Relaxed crystal structures

Zn4GeAs2S3 (I-4m2), relaxed in r2SCAN:
{"group": "I-4m2", "cell": {"a": 3.894, "c": 27.37}, "sites": [["Ge", "2a", 0, 0, 0], ["Zn", "4e", 0, 0, 0.6054], ["Zn", "4e", 0, 0, 0.2021], ["As", "4f", 0, 0.5, 0.0536], ["S", "4f", 0, 0.5, 0.846], ["S", "2c", 0, 0.5, 0.25]]}

MgAl2GeAs4 (Pmn21), relaxed in r2SCAN:
{"group": "Pmn2_1", "cell": {"a": 8.178, "b": 6.976, "c": 6.66}, "sites": [["Al", "4b", 0.2477, 0.1664, 0], ["Mg", "2a", 0, 0.3403, 0.4978], ["Ge", "2a", 0, 0.6766, 0.9997], ["As", "2a", 0, 0.3425, 0.8901], ["As", "2a", 0, 0.6907, 0.3665], ["As", "4b", 0.2402, 0.8374, 0.8706]]}

Li2BeGeS4 (Pc), relaxed in r2SCAN:
{"group": "Pn", "cell": {"a": 6.064, "b": 6.279, "c": 7.764, "beta": 89.77}, "sites": [["Li", "2a", 0, 0.8353, 0.623], ["Li", "2a", -0.0024, 0.3331, 0.8799], ["Be", "2a", 0.0038, 0.3181, 0.3759], ["Ge", "2a", 0.0046, 0.8204, 0.1277], ["S", "2a", 0.3713, 0.8014, 0.1071], ["S", "2a", 0.3544, 0.3101, 0.3906], ["S", "2a", 0.3991, 0.8411, 0.6503], ["S", "2a", 0.3962, 0.3591, 0.8603]]}

Li2BeGeS4 (Pna21), relaxed in r2SCAN:
{"group": "Pna2_1", "cell": {"a": 12.553, "b": 7.762, "c": 6.06}, "sites": [["Li", "4a", 0.0808, 0.7621, -0.0041], ["Li", "4a", 0.3398, 0.5166, 0], ["Be", "4a", 0.336, 0.0215, -0.0003], ["Ge", "4a", 0.0906, 0.2782, 0.0017], ["S", "4a", 0.1014, 0.2914, 0.3688], ["S", "4a", 0.0791, 0.7454, 0.3988], ["S", "4a", 0.3341, 1.0065, 0.3514], ["S", "4a", 0.3273, 0.5371, 0.3953]]}

Li2BeGeS4 (C2221), relaxed in r2SCAN:
{"group": "C222_1", "cell": {"a": 8.843, "b": 8.667, "c": 7.947}, "sites": [["Ge", "4a", 0.1777, 0, 0], ["Be", "4b", 0, 0.6826, 0.25], ["Li", "4a", 0.8211, 0, 0], ["Li", "4b", 0, 0.3207, 0.25], ["S", "8c", 0.3117, 0.9747, 0.7673], ["S", "8c", 0.5168, 0.3016, 0.0226]]}
